Relaxed structures from a DFT study of the CsCl-type RuAl(110) / 14.3 O atoms per nm² / CsCl-type RuAl(110) junction

They can include metastable forms and reference structures, such as a clean host or a free molecule. Learned potentials proposed many of the starting structures, and made any amorphous part.

The stack (Al56O9Ru56), relaxed in r2SCAN under constraints:
121
Lattice="7.3069 0 0 2.4356 8.6113 0 0 0 37" pbc="T T F"
Ru 3.653 0 6.5
Al 6.089 0.861 6.5
Ru 1.218 1.722 6.5
Al 3.653 2.583 6.5
Ru 6.089 3.445 6.5
Al 1.218 4.306 6.5
Ru 3.653 5.167 6.5
Al 6.089 6.028 6.5
Ru 8.525 6.889 6.5
Al 3.653 7.75 6.5
Ru 0 0 8.609
Al 2.436 0.861 8.609
Ru 4.871 1.722 8.609
Al 7.307 2.583 8.609
Ru 2.436 3.445 8.609
Al 4.871 4.306 8.609
Ru 7.307 5.167 8.609
Al 2.436 6.028 8.609
Ru 4.871 6.889 8.609
Al 7.307 7.75 8.609
Ru 3.65 0.004 10.723
Al 6.093 0.858 10.685
Ru 1.219 1.712 10.729
Al 3.645 2.585 10.688
Ru 6.085 3.444 10.726
Al 1.217 4.296 10.69
Ru 3.65 5.164 10.711
Al 6.081 6.04 10.69
Ru 8.534 6.886 10.717
Al 3.668 7.743 10.698
Ru 0.023 0.009 12.789
Ru 4.871 1.719 12.763
Ru 2.426 3.431 12.796
Ru 7.291 5.169 12.765
Ru 4.869 6.878 12.811
Al 7.302 7.746 12.825
Al 2.438 0.861 12.889
Al 7.327 2.574 12.856
Al 4.854 4.312 12.854
Al 2.444 6.023 12.851
Al 6.096 0.841 14.774
Al 3.685 2.533 14.812
Al 8.463 4.366 14.784
Al 3.669 7.793 14.842
Al 6.111 6.023 14.889
Ru 6.066 3.425 14.993
Ru 3.659 5.177 14.976
Ru 8.547 6.913 15.015
Ru 6.122 8.576 15.03
Ru 1.232 1.834 15.303
Al 6.667 2.079 17.097
Al 2.117 3.304 17.121
Al 5.112 4.396 17.053
Al 2.604 6.381 17.053
Al 7.545 7.859 17.121
Al 2.377 0.45 17.16
O 3.314 4.716 17.428
O 6.127 0.578 18.143
O 5.315 2.886 18.124
O 3.668 7.607 18.111
O 2.796 1.989 18.273
O 8.532 6.642 18.331
O 6.166 8.297 18.335
O 5.871 5.518 18.405
O 8.316 3.81 18.488
Al 4.527 1.372 19.12
Al 7.603 5.301 19.273
Al 5.094 7.028 19.284
Al 9.505 8.045 19.363
Al 2.023 2.854 19.727
Ru 4.964 4.059 19.868
Ru 3.408 4.995 21.337
Ru 5.961 0.577 21.448
Ru 6.301 2.926 21.436
Ru 3.645 7.446 21.427
Ru 6.147 8.209 21.449
Ru 1.141 1.361 21.491
Ru 3.681 2.217 21.477
Ru 6.072 5.679 21.524
Ru 8.458 6.618 21.463
Ru 8.414 4.078 21.673
Ru 4.833 3.998 23.428
Ru 2.449 0.527 23.53
Ru 7.356 2.244 23.63
Al 2.46 3.122 23.642
Ru 2.371 5.746 23.575
Al 4.841 6.559 23.635
Ru 7.284 7.456 23.57
Al 2.424 8.296 23.626
Al 4.857 1.441 23.669
Al 7.222 4.875 23.725
Ru 6.083 0.55 25.696
Ru 3.638 2.272 25.707
Al 6.05 3.152 25.748
Ru 1.205 3.991 25.705
Al 3.65 4.841 25.734
Ru 6.061 5.73 25.717
Ru 3.635 7.431 25.696
Al 1.224 1.394 25.774
Al 8.506 6.574 25.773
Al 6.07 8.308 25.765
Ru 2.421 0.549 27.828
Al 4.856 1.41 27.828
Ru 7.292 2.271 27.828
Al 2.421 3.132 27.828
Ru 4.856 3.993 27.828
Al 7.292 4.854 27.828
Ru 2.421 5.715 27.828
Al 4.856 6.576 27.828
Ru 7.292 7.438 27.828
Al 2.421 8.299 27.828
Ru 6.074 0.549 29.938
Al 1.203 1.41 29.938
Ru 3.639 2.271 29.938
Al 6.074 3.132 29.938
Ru 1.203 3.993 29.938
Al 3.639 4.854 29.938
Ru 6.074 5.715 29.938
Al 8.51 6.576 29.938
Ru 3.639 7.438 29.938
Al 6.074 8.299 29.938

The stack (Al54O9Ru54), relaxed in r2SCAN under constraints:
117
Lattice="7.3069 0 0 2.4356 8.6113 0 0 0 37" pbc="T T F"
Ru 3.653 0 6.5
Al 6.089 0.861 6.5
Ru 1.218 1.722 6.5
Al 3.653 2.583 6.5
Ru 6.089 3.445 6.5
Al 1.218 4.306 6.5
Ru 3.653 5.167 6.5
Al 6.089 6.028 6.5
Ru 8.525 6.889 6.5
Al 3.653 7.75 6.5
Ru 0 0 8.609
Al 2.436 0.861 8.609
Ru 4.871 1.722 8.609
Al 7.307 2.583 8.609
Ru 2.436 3.445 8.609
Al 4.871 4.306 8.609
Ru 7.307 5.167 8.609
Al 2.436 6.028 8.609
Ru 4.871 6.889 8.609
Al 7.307 7.75 8.609
Ru 3.644 0.001 10.704
Al 6.082 0.863 10.677
Ru 1.209 1.695 10.717
Al 3.663 2.591 10.678
Ru 6.087 3.448 10.729
Al 1.218 4.305 10.682
Al 6.083 6.028 10.684
Ru 8.539 6.885 10.741
Al 3.66 7.742 10.68
Ru 3.653 5.188 10.765
Al 7.272 7.766 12.726
Al 2.483 0.869 12.777
Ru 4.966 1.68 12.843
Al 7.337 2.596 12.771
Ru 2.456 3.451 12.79
Al 4.858 4.329 12.845
Ru 7.222 5.203 12.841
Al 2.408 6.007 12.908
Ru 2.456 8.567 12.919
Ru 4.817 6.911 12.956
Al 3.746 2.567 14.782
Al 8.494 4.3 14.823
Ru 1.299 1.738 14.87
Ru 6.092 3.406 14.905
Ru 8.203 6.844 14.88
Ru 6.103 8.58 14.851
Ru 6.19 0.73 15.007
Ru 3.575 7.741 15.036
Ru 5.844 5.933 15.071
Al 2.396 6.13 16.777
Al 2.683 1.281 16.911
Al 7.195 2.154 17.118
Al 4.853 4.104 17.104
O 5.59 5.864 17.337
O 3.127 4.671 17.467
O 3.387 7.475 17.587
O 3.999 2.482 17.785
O 6.514 3.656 17.808
O 3.434 0.025 17.943
O 6.24 0.801 17.901
O 1.474 2.145 17.94
O 8.363 6.464 17.955
Al 7.05 5.304 18.479
Al 4.958 7.173 18.464
Al 2.524 3.426 18.695
Al 9.318 7.913 18.723
Al 4.665 1.109 18.767
Ru 5.869 5.906 20.614
Ru 8.426 4.277 20.736
Al 1.288 1.635 20.786
Ru 3.665 2.55 20.836
Al 3.453 5.178 20.816
Ru 3.574 7.704 20.825
Ru 6.112 0.827 20.885
Al 6.071 3.371 20.854
Ru 8.233 6.848 20.872
Ru 6.123 8.426 20.872
Ru 2.482 0.846 22.908
Al 4.894 1.795 22.949
Ru 7.335 2.575 22.929
Al 2.416 3.45 22.904
Ru 4.821 4.351 22.905
Al 7.227 5.155 22.901
Ru 2.336 6.058 22.914
Al 4.823 6.885 22.93
Al 0.047 0.025 22.964
Ru 7.331 7.825 22.965
Ru 6.069 0.869 25.025
Ru 3.636 2.609 25.027
Al 6.075 3.474 25.037
Ru 8.515 4.334 25.01
Ru 6.099 6.082 24.998
Ru 3.646 7.766 25.03
Al 3.612 0.048 25.092
Al 1.2 1.75 25.066
Al 3.657 5.182 25.059
Al 8.544 6.894 25.096
Al 7.294 0.022 27.143
Ru 2.423 0.883 27.143
Al 4.859 1.745 27.143
Ru 7.294 2.606 27.143
Al 2.423 3.467 27.143
Ru 4.859 4.328 27.143
Al 7.294 5.189 27.143
Ru 2.423 6.05 27.143
Al 4.859 6.911 27.143
Ru 7.294 7.772 27.143
Al 3.641 0.022 29.253
Ru 6.076 0.883 29.253
Al 1.205 1.745 29.253
Ru 3.641 2.606 29.253
Al 6.076 3.467 29.253
Ru 8.512 4.328 29.253
Al 3.641 5.189 29.253
Ru 6.076 6.05 29.253
Al 8.512 6.911 29.253
Ru 3.641 7.772 29.253

The stack (Al55O9Ru55), relaxed in r2SCAN under constraints:
119
Lattice="7.3069 0 0 2.4356 8.6113 0 0 0 37" pbc="T T F"
Ru 3.653 0 6.5
Al 6.089 0.861 6.5
Ru 1.218 1.722 6.5
Al 3.653 2.583 6.5
Ru 6.089 3.445 6.5
Al 1.218 4.306 6.5
Ru 3.653 5.167 6.5
Al 6.089 6.028 6.5
Ru 8.525 6.889 6.5
Al 3.653 7.75 6.5
Ru 0 0 8.609
Al 2.436 0.861 8.609
Ru 4.871 1.722 8.609
Al 7.307 2.583 8.609
Ru 2.436 3.445 8.609
Al 4.871 4.306 8.609
Ru 7.307 5.167 8.609
Al 2.436 6.028 8.609
Ru 4.871 6.889 8.609
Al 7.307 7.75 8.609
Ru 3.663 0.009 10.738
Al 6.088 0.863 10.653
Ru 1.211 1.715 10.739
Al 3.647 2.583 10.676
Ru 6.081 3.43 10.729
Al 8.506 4.32 10.684
Ru 3.65 5.164 10.737
Al 6.095 6.029 10.693
Al 3.678 7.738 10.68
Ru 8.544 6.914 10.75
Ru 7.296 0.042 12.848
Al 2.464 0.862 12.802
Ru 4.97 1.702 12.846
Al 7.347 2.638 12.831
Ru 2.491 3.414 12.807
Al 4.895 4.328 12.814
Ru 7.293 5.18 12.822
Al 2.413 6.004 12.84
Al 7.265 7.724 12.816
Ru 4.802 6.92 12.864
Ru 1.249 1.739 14.883
Ru 3.732 2.509 14.88
Ru 6.101 3.446 14.939
Al 1.223 4.269 14.859
Ru 3.628 5.078 14.932
Ru 3.45 7.737 14.933
Ru 6.129 0.795 14.977
Al 5.945 6.036 14.961
Ru 8.384 6.799 14.995
Ru 6.048 8.555 14.976
Al 2.153 0.176 16.991
Al 2.436 6.255 17.042
Al 7.442 8.001 17.053
Al 7.152 2.215 17.235
Al 2.881 3.035 17.184
O 1.603 1.771 17.623
O 2.898 4.737 17.872
O 7.19 3.74 18.049
O 3.489 7.582 18.03
O 6.107 0.737 18.064
O 8.27 6.711 18.254
O 6.004 8.452 18.302
O 4.173 2.72 18.436
O 5.491 5.642 18.763
Al 7.279 5.167 19.029
Al 4.162 4.401 19.147
Al 4.66 1.22 19.259
Al 4.873 7.257 19.266
Al 9.347 8.053 19.279
Ru 5.889 0.608 21.336
Ru 8.248 4.012 21.32
Ru 5.854 5.784 21.349
Ru 3.531 7.573 21.295
Al 0.991 1.479 21.421
Ru 3.372 2.406 21.36
Al 5.802 3.2 21.447
Ru 3.268 5.022 21.443
Ru 8.433 6.564 21.39
Al 5.961 8.384 21.503
Al 7.013 4.892 23.445
Ru 2.215 0.596 23.507
Al 4.62 1.479 23.477
Ru 7.042 2.351 23.506
Al 2.161 3.147 23.486
Ru 4.554 4.085 23.484
Al 4.676 6.643 23.482
Ru 7.129 7.452 23.479
Al 9.533 8.399 23.487
Ru 2.157 5.784 23.553
Ru 5.841 0.607 25.578
Al 0.971 1.47 25.62
Ru 3.411 2.333 25.59
Al 5.853 3.186 25.631
Ru 8.292 4.084 25.564
Ru 5.849 5.77 25.583
Ru 3.399 7.471 25.565
Al 5.841 8.36 25.626
Al 3.443 4.893 25.66
Al 8.254 6.664 25.661
Ru 2.195 0.611 27.706
Al 4.631 1.472 27.706
Ru 7.067 2.333 27.706
Al 2.195 3.194 27.706
Ru 4.631 4.056 27.706
Al 7.067 4.917 27.706
Ru 2.195 5.778 27.706
Al 4.631 6.639 27.706
Ru 7.067 7.5 27.706
Al 9.502 8.361 27.706
Ru 5.849 0.611 29.816
Al 0.977 1.472 29.816
Ru 3.413 2.333 29.816
Al 5.849 3.194 29.816
Ru 8.284 4.056 29.816
Al 3.413 4.917 29.816
Ru 5.849 5.778 29.816
Al 8.284 6.639 29.816
Ru 3.413 7.5 29.816
Al 5.849 8.361 29.816

The stack (Al56O9Ru56), relaxed in r2SCAN under constraints:
121
Lattice="7.3069 0 0 2.4356 8.6113 0 0 0 37" pbc="T T F"
Ru 3.653 0 6.5
Al 6.089 0.861 6.5
Ru 1.218 1.722 6.5
Al 3.653 2.583 6.5
Ru 6.089 3.445 6.5
Al 1.218 4.306 6.5
Ru 3.653 5.167 6.5
Al 6.089 6.028 6.5
Ru 8.525 6.889 6.5
Al 3.653 7.75 6.5
Ru 0 0 8.609
Al 2.436 0.861 8.609
Ru 4.871 1.722 8.609
Al 7.307 2.583 8.609
Ru 2.436 3.445 8.609
Al 4.871 4.306 8.609
Ru 7.307 5.167 8.609
Al 2.436 6.028 8.609
Ru 4.871 6.889 8.609
Al 7.307 7.75 8.609
Al 6.131 6.002 10.647
Al 6.098 0.846 10.707
Ru 1.199 1.727 10.727
Al 3.643 2.592 10.663
Ru 6.1 3.431 10.724
Al 1.235 4.313 10.679
Ru 3.668 5.213 10.746
Al 3.614 7.797 10.67
Ru 8.535 6.898 10.752
Ru 6.086 8.593 10.759
Ru 4.87 6.885 12.709
Al 2.415 0.919 12.795
Ru 4.887 1.72 12.77
Al 7.334 2.576 12.846
Ru 2.459 3.456 12.783
Al 4.868 4.271 12.79
Ru 7.259 5.186 12.822
Al 2.392 6.026 12.873
Al 7.366 7.748 12.865
Ru 2.463 8.602 13.016
Al 1.206 4.214 14.78
Ru 5.947 6.073 14.843
Ru 3.627 0.05 14.9
Al 3.672 2.542 14.895
Ru 6.062 3.426 14.923
Ru 5.951 0.959 15.037
Ru 1.309 1.734 15.042
Ru 3.647 5.012 15.039
Ru 3.85 7.551 14.96
Ru 8.454 6.685 15.105
Ru 2.455 8.505 16.706
Al 7.394 5.407 16.978
Al 7.279 8.111 17.025
Al 2.756 6.116 17.092
Al 2.369 1.087 17.344
Al 7.349 2.46 17.256
Al 4.718 4.319 17.29
O 6.476 4.007 17.607
O 3.963 0.678 18.088
O 1.588 2.499 18.213
O 1.547 5.201 18.195
O 4.192 5.816 18.184
O 6.758 6.699 18.178
O 6.491 1.42 18.522
O 3.982 8.427 18.466
O 4.043 3.265 18.586
Al 5.087 7.037 19.144
Al 2.365 3.762 19.217
Al 4.828 1.763 19.258
Al 0.123 0.224 19.559
Al 7.931 6.14 19.564
Ru 3.974 3.084 21.45
Ru 1.508 4.743 21.443
Ru 6.229 6.517 21.396
Ru 8.726 7.496 21.418
Ru 4.059 0.414 21.468
Ru 6.425 1.48 21.537
Al 1.592 2.179 21.506
Al 6.39 3.999 21.503
Al 3.803 5.71 21.495
Ru 4.019 8.255 21.526
Al 0.361 0.556 23.601
Ru 2.818 1.391 23.563
Al 5.194 2.334 23.597
Ru 7.646 3.112 23.605
Al 2.765 3.985 23.589
Ru 5.163 4.884 23.576
Al 7.596 5.688 23.559
Ru 2.678 6.604 23.582
Al 5.162 7.429 23.63
Ru 7.643 8.318 23.578
Al 3.95 0.56 25.73
Ru 6.391 1.393 25.671
Al 1.529 2.275 25.721
Ru 3.967 3.131 25.694
Al 6.403 3.998 25.703
Ru 1.539 4.865 25.678
Al 3.98 5.711 25.716
Ru 6.428 6.595 25.667
Al 8.864 7.427 25.742
Ru 3.97 8.301 25.691
Al 0.315 0.548 27.8
Ru 2.751 1.409 27.8
Al 5.187 2.27 27.8
Ru 7.622 3.131 27.8
Al 2.751 3.992 27.8
Ru 5.187 4.853 27.8
Al 7.622 5.714 27.8
Ru 2.751 6.576 27.8
Al 5.187 7.437 27.8
Ru 7.622 8.298 27.8
Al 3.969 0.548 29.909
Ru 6.405 1.409 29.909
Al 1.533 2.27 29.909
Ru 3.969 3.131 29.909
Al 6.405 3.992 29.909
Ru 1.533 4.853 29.909
Al 3.969 5.714 29.909
Ru 6.405 6.576 29.909
Al 8.84 7.437 29.909
Ru 3.969 8.298 29.909

The stack (Al55O9Ru55, net moment 4.1 μB), relaxed in r2SCAN under constraints:
119
Lattice="7.3069 0 0 2.4356 8.6113 0 0 0 37" pbc="T T F"
Ru 3.653 0 6.5
Al 6.089 0.861 6.5
Ru 1.218 1.722 6.5
Al 3.653 2.583 6.5
Ru 6.089 3.445 6.5
Al 1.218 4.306 6.5
Ru 3.653 5.167 6.5
Al 6.089 6.028 6.5
Ru 8.525 6.889 6.5
Al 3.653 7.75 6.5
Ru 0 0 8.609
Al 2.436 0.861 8.609
Ru 4.871 1.722 8.609
Al 7.307 2.583 8.609
Ru 2.436 3.445 8.609
Al 4.871 4.306 8.609
Ru 7.307 5.167 8.609
Al 2.436 6.028 8.609
Ru 4.871 6.889 8.609
Al 7.307 7.75 8.609
Al 6.09 0.86 10.639
Ru 3.66 0.015 10.743
Ru 1.211 1.709 10.738
Al 3.626 2.601 10.678
Ru 6.071 3.426 10.736
Al 8.514 4.314 10.693
Ru 3.655 5.167 10.745
Al 6.102 6.023 10.694
Ru 8.543 6.908 10.736
Al 3.679 7.734 10.682
Ru 7.268 0.024 12.836
Al 2.426 0.869 12.824
Ru 4.912 1.704 12.828
Al 7.338 2.627 12.795
Al 4.899 4.324 12.832
Ru 7.309 5.168 12.835
Al 2.416 6.011 12.826
Al 7.282 7.707 12.798
Ru 2.478 3.419 12.857
Ru 4.83 6.92 12.86
Ru 6.08 0.865 14.913
Ru 3.743 2.46 14.903
Ru 3.662 5.167 14.915
Ru 3.574 7.881 14.92
Ru 6.063 8.516 14.933
Ru 1.212 1.845 14.952
Ru 6.2 3.432 14.976
Al 1.288 4.362 14.976
Al 6.036 5.978 14.968
Ru 8.45 6.896 14.966
Al 4.506 3.832 16.982
Al 2.812 6.455 16.989
Al 7.225 7.561 17.121
Al 2.471 0.945 17.232
Al 7.391 2.939 17.306
O 3.277 2.635 17.871
O 3.958 7.693 17.882
O 4.073 0.342 18
O 0.825 1.432 17.973
O 5.756 2.996 18.039
O 6.333 6.235 18.041
O 3.702 5.152 18.123
O 8.342 4.246 18.177
O 8.769 7.122 18.153
Al 4.73 1.772 18.949
Al 4.814 6.481 18.987
Al 2.647 8.589 18.955
Al 2.595 3.845 19.054
Al 7.691 5.682 19.087
Ru 6.194 0.911 21.011
Ru 3.658 2.616 21.12
Al 6.018 3.536 21.099
Ru 3.586 5.305 21.149
Ru 8.779 6.913 21.148
Ru 3.859 7.847 21.083
Al 6.288 8.61 21.112
Al 1.268 1.777 21.174
Ru 8.505 4.319 21.203
Ru 6.168 6.069 21.187
Al 0.085 0.06 23.213
Ru 2.518 0.848 23.24
Al 4.918 1.741 23.224
Ru 7.302 2.621 23.239
Ru 4.846 4.347 23.22
Ru 7.431 7.755 23.222
Al 2.442 3.408 23.266
Al 7.301 5.171 23.29
Ru 2.457 6.02 23.257
Al 4.953 6.917 23.27
Ru 6.124 0.869 25.335
Ru 3.705 2.596 25.343
Ru 1.271 4.338 25.339
Ru 3.67 7.739 25.317
Al 3.682 0.018 25.381
Al 1.258 1.735 25.355
Al 6.139 3.453 25.38
Al 3.72 5.158 25.401
Ru 6.127 6.045 25.35
Al 8.536 6.92 25.402
Al 0.041 0.015 27.46
Ru 2.477 0.876 27.46
Al 4.913 1.737 27.46
Ru 7.348 2.598 27.46
Al 2.477 3.459 27.46
Ru 4.913 4.32 27.46
Al 7.348 5.182 27.46
Ru 2.477 6.043 27.46
Al 4.913 6.904 27.46
Ru 7.348 7.765 27.46
Al 3.695 0.015 29.57
Ru 6.13 0.876 29.57
Al 1.259 1.737 29.57
Ru 3.695 2.598 29.57
Al 6.13 3.459 29.57
Ru 1.259 4.32 29.57
Al 3.695 5.182 29.57
Ru 6.13 6.043 29.57
Al 8.566 6.904 29.57
Ru 3.695 7.765 29.57

The stack (Al55O9Ru55, net moment 4.8 μB), relaxed in r2SCAN under constraints:
119
Lattice="7.3069 0 0 2.4356 8.6113 0 0 0 37" pbc="T T F"
Ru 3.653 0 6.5
Al 6.089 0.861 6.5
Ru 1.218 1.722 6.5
Al 3.653 2.583 6.5
Ru 6.089 3.445 6.5
Al 1.218 4.306 6.5
Ru 3.653 5.167 6.5
Al 6.089 6.028 6.5
Ru 8.525 6.889 6.5
Al 3.653 7.75 6.5
Ru 0 0 8.609
Al 2.436 0.861 8.609
Ru 4.871 1.722 8.609
Al 7.307 2.583 8.609
Ru 2.436 3.445 8.609
Al 4.871 4.306 8.609
Ru 7.307 5.167 8.609
Al 2.436 6.028 8.609
Ru 4.871 6.889 8.609
Al 7.307 7.75 8.609
Al 6.077 0.863 10.682
Ru 1.203 1.702 10.732
Al 3.651 2.582 10.692
Ru 6.09 3.441 10.731
Al 1.224 4.307 10.684
Ru 3.669 5.19 10.733
Al 6.101 6.023 10.683
Ru 8.53 6.903 10.735
Al 3.649 7.755 10.668
Ru 6.081 8.598 10.737
Al 2.473 0.893 12.791
Al 7.33 2.607 12.816
Ru 2.429 3.445 12.79
Al 4.854 4.266 12.816
Ru 7.227 5.2 12.847
Al 2.382 5.992 12.792
Al 7.301 7.744 12.801
Ru 4.966 1.673 12.852
Ru 4.8 6.9 12.893
Ru 2.475 8.598 12.918
Al 3.746 2.586 14.813
Ru 3.678 0.052 14.914
Ru 1.301 1.766 14.924
Ru 6.102 3.423 14.944
Al 8.456 4.308 14.884
Ru 3.579 5.12 14.921
Ru 5.923 6.052 14.945
Ru 8.485 6.813 14.919
Ru 6.211 0.75 15.027
Ru 3.645 7.779 15.024
Al 2.789 1.259 17.004
Al 6.909 7.32 16.994
Al 2.523 6.218 17.07
Al 7.177 2.157 17.226
Al 4.795 4.221 17.21
O 3.995 2.497 17.845
O 6.466 3.701 17.861
O 5.762 6.05 17.879
O 1.509 2.135 17.972
O 3.189 4.801 17.964
O 3.403 7.535 18.007
O 6.237 0.88 18.147
O 8.273 6.634 18.096
O 6.023 8.589 18.149
Al 2.525 3.365 18.909
Al 7.086 5.13 18.915
Al 4.697 1.313 19.048
Al 4.899 7.253 18.989
Al 9.337 8.062 19.063
Ru 8.384 4.211 20.964
Al 1.253 1.591 21.071
Ru 3.609 2.515 21.093
Al 6.007 3.343 21.146
Al 3.418 5.132 21.083
Ru 5.856 5.881 21.053
Ru 8.233 6.826 21.119
Ru 6.124 8.434 21.129
Ru 6.077 0.803 21.175
Ru 3.538 7.67 21.158
Ru 2.426 0.775 23.191
Al 4.829 1.714 23.236
Ru 7.278 2.501 23.21
Al 2.352 3.384 23.195
Ru 4.754 4.273 23.211
Al 7.188 5.06 23.181
Ru 2.275 5.979 23.194
Al 4.756 6.815 23.237
Ru 7.249 7.71 23.232
Al 9.713 8.562 23.265
Ru 5.999 0.784 25.31
Ru 3.566 2.526 25.313
Al 6.013 3.386 25.326
Ru 8.453 4.253 25.307
Ru 6.036 5.994 25.287
Ru 3.581 7.687 25.321
Al 1.132 1.668 25.352
Al 3.588 5.104 25.351
Al 8.478 6.812 25.376
Al 5.986 8.575 25.373
Ru 2.358 0.801 27.431
Al 4.794 1.662 27.431
Ru 7.229 2.523 27.431
Al 2.358 3.385 27.431
Ru 4.794 4.246 27.431
Al 7.229 5.107 27.431
Ru 2.358 5.968 27.431
Al 4.794 6.829 27.431
Ru 7.229 7.69 27.431
Al 9.665 8.551 27.431
Ru 6.012 0.801 29.541
Al 1.14 1.662 29.541
Ru 3.576 2.523 29.541
Al 6.012 3.385 29.541
Ru 8.447 4.246 29.541
Al 3.576 5.107 29.541
Ru 6.012 5.968 29.541
Al 8.447 6.829 29.541
Ru 3.576 7.69 29.541
Al 6.012 8.551 29.541

One of the parted halves (Al31O9Ru28), relaxed in r2SCAN with the first 20 atoms held:
68
Lattice="7.3069 0 0 2.4356 8.6113 0 0 0 37" pbc="T T F"
Ru 3.653 0 6.5
Al 6.089 0.861 6.5
Ru 1.218 1.722 6.5
Al 3.653 2.583 6.5
Ru 6.089 3.445 6.5
Al 1.218 4.306 6.5
Ru 3.653 5.167 6.5
Al 6.089 6.028 6.5
Ru 8.525 6.889 6.5
Al 3.653 7.75 6.5
Ru 0 0 8.609
Al 2.436 0.861 8.609
Ru 4.871 1.722 8.609
Al 7.307 2.583 8.609
Ru 2.436 3.445 8.609
Al 4.871 4.306 8.609
Ru 7.307 5.167 8.609
Al 2.436 6.028 8.609
Ru 4.871 6.889 8.609
Al 7.307 7.75 8.609
Ru 3.66 0.015 10.731
Al 6.081 0.867 10.65
Ru 1.203 1.717 10.737
Al 3.642 2.59 10.673
Al 8.521 4.304 10.696
Al 6.103 6.023 10.686
Ru 8.544 6.9 10.741
Al 3.667 7.746 10.663
Ru 6.075 3.429 10.756
Ru 3.659 5.162 10.756
Ru 7.257 0.015 12.803
Al 2.418 0.869 12.795
Ru 4.895 1.708 12.847
Al 7.344 2.623 12.849
Ru 2.516 3.4 12.839
Ru 7.312 5.165 12.819
Ru 4.806 6.925 12.8
Al 7.263 7.716 12.794
Al 4.891 4.335 12.888
Al 2.43 5.993 12.852
Al 1.349 4.285 14.821
Al 5.995 6.072 14.802
Ru 6.123 0.864 14.94
Ru 3.496 7.841 14.917
Ru 6.048 8.593 14.886
Ru 1.283 1.753 14.991
Ru 3.888 2.541 14.992
Ru 8.416 6.839 14.965
Ru 6.245 3.532 15.087
Ru 3.654 5.195 15.059
Al 2.804 1.088 17.129
Al 7.17 7.788 17.093
Al 4.406 6.814 17.232
Al 0.098 0.143 17.264
Al 5.48 2.033 17.324
Al 0.873 2.905 17.25
Al 6.324 4.78 17.302
Al 1.75 5.896 17.256
Al 3.622 3.947 17.384
O 6.059 6.475 17.75
O 4.38 0.74 17.911
O 2.501 2.678 17.948
O 7.989 4.585 17.876
O 8.73 7.501 17.947
O 4.164 8.438 17.915
O 7.084 1.721 18.039
O 3.327 5.593 18.03
O 5.2 3.635 18.117

One of the parted halves (Al23Ru28), relaxed in r2SCAN with the first 20 atoms held:
51
Lattice="7.3069 0 0 2.4356 8.6113 0 0 0 37" pbc="T T F"
Ru 3.653 0 6.5
Al 6.089 0.861 6.5
Ru 1.218 1.722 6.5
Al 3.653 2.583 6.5
Ru 6.089 3.445 6.5
Al 1.218 4.306 6.5
Ru 3.653 5.167 6.5
Al 6.089 6.028 6.5
Ru 8.525 6.889 6.5
Al 3.653 7.75 6.5
Ru 0 0 8.609
Al 2.436 0.861 8.609
Ru 4.871 1.722 8.609
Al 7.307 2.583 8.609
Ru 2.436 3.445 8.609
Al 4.871 4.306 8.609
Ru 7.307 5.167 8.609
Al 2.436 6.028 8.609
Ru 4.871 6.889 8.609
Al 7.307 7.75 8.609
Ru 3.668 0 10.744
Al 6.082 0.869 10.658
Ru 1.209 1.715 10.724
Al 3.642 2.582 10.684
Ru 6.075 3.429 10.722
Al 8.506 4.32 10.685
Ru 3.653 5.16 10.727
Al 6.104 6.02 10.692
Ru 8.535 6.921 10.746
Al 3.676 7.734 10.677
Al 2.436 0.872 12.768
Al 7.337 2.629 12.782
Ru 2.489 3.424 12.839
Al 4.908 4.32 12.809
Ru 7.311 5.18 12.832
Al 2.426 6.002 12.794
Ru 7.276 0.01 12.854
Ru 4.926 1.71 12.893
Ru 4.825 6.913 12.863
Al 7.27 7.733 12.871
Ru 1.218 1.725 14.844
Ru 3.67 2.548 14.909
Ru 6.118 3.4 14.876
Ru 3.636 5.118 14.885
Ru 3.515 7.718 14.907
Ru 6.143 0.826 14.975
Al 1.246 4.221 14.973
Al 6.009 6.009 14.972
Ru 8.463 6.736 14.958
Ru 5.909 8.586 14.953
Al 7.44 7.994 16.714

One of the parted halves (Al32O9Ru27), relaxed in r2SCAN with the first 20 atoms held:
68
Lattice="7.3069 0 0 2.4356 8.6113 0 0 0 37" pbc="T T F"
Al 0.041 0.015 27.46
Ru 2.477 0.876 27.46
Al 4.913 1.737 27.46
Ru 7.348 2.598 27.46
Al 2.477 3.459 27.46
Ru 4.913 4.32 27.46
Al 7.348 5.182 27.46
Ru 2.477 6.043 27.46
Al 4.913 6.904 27.46
Ru 7.348 7.765 27.46
Al 3.695 0.015 29.57
Ru 6.13 0.876 29.57
Al 1.259 1.737 29.57
Ru 3.695 2.598 29.57
Al 6.13 3.459 29.57
Ru 1.259 4.32 29.57
Al 3.695 5.182 29.57
Ru 6.13 6.043 29.57
Al 8.566 6.904 29.57
Ru 3.695 7.765 29.57
O 5.387 1.175 17.888
O 2.443 7.846 17.943
O 3.512 3.15 18.004
O 2.759 0.192 18.134
O 1.591 5.002 18.146
O 4.341 5.939 18.06
O 0.88 2.09 18.204
O 7.036 6.905 18.224
O 6.254 3.988 18.352
Al 3.826 1.521 18.639
Al 8.18 8.204 18.674
Al 1.103 0.404 18.775
Al 6.518 2.28 18.774
Al 4.593 4.351 18.817
Al 2.722 6.266 18.758
Al 1.948 3.403 18.856
Al 5.393 7.16 18.875
Al 7.366 5.311 19.045
Ru 6.226 0.892 20.948
Ru 3.616 2.624 20.983
Ru 3.83 7.832 20.991
Ru 3.609 5.268 21.131
Ru 8.748 6.859 21.116
Al 3.858 0.013 21.232
Ru 8.494 4.285 21.154
Ru 6.095 6.053 21.161
Al 1.264 1.76 21.258
Al 6.031 3.491 21.269
Al 0.073 0.059 23.183
Ru 2.515 0.859 23.237
Al 4.919 1.741 23.166
Al 2.465 3.415 23.234
Ru 7.324 2.618 23.275
Ru 4.852 4.346 23.282
Al 7.305 5.18 23.265
Ru 2.457 6.039 23.268
Al 4.928 6.932 23.264
Ru 7.418 7.74 23.259
Ru 6.121 0.868 25.316
Ru 3.709 2.597 25.325
Ru 1.277 4.337 25.329
Ru 6.127 6.046 25.349
Ru 3.672 7.753 25.323
Al 3.682 0.018 25.382
Al 1.264 1.733 25.37
Al 6.141 3.456 25.394
Al 3.708 5.175 25.41
Al 8.549 6.912 25.409
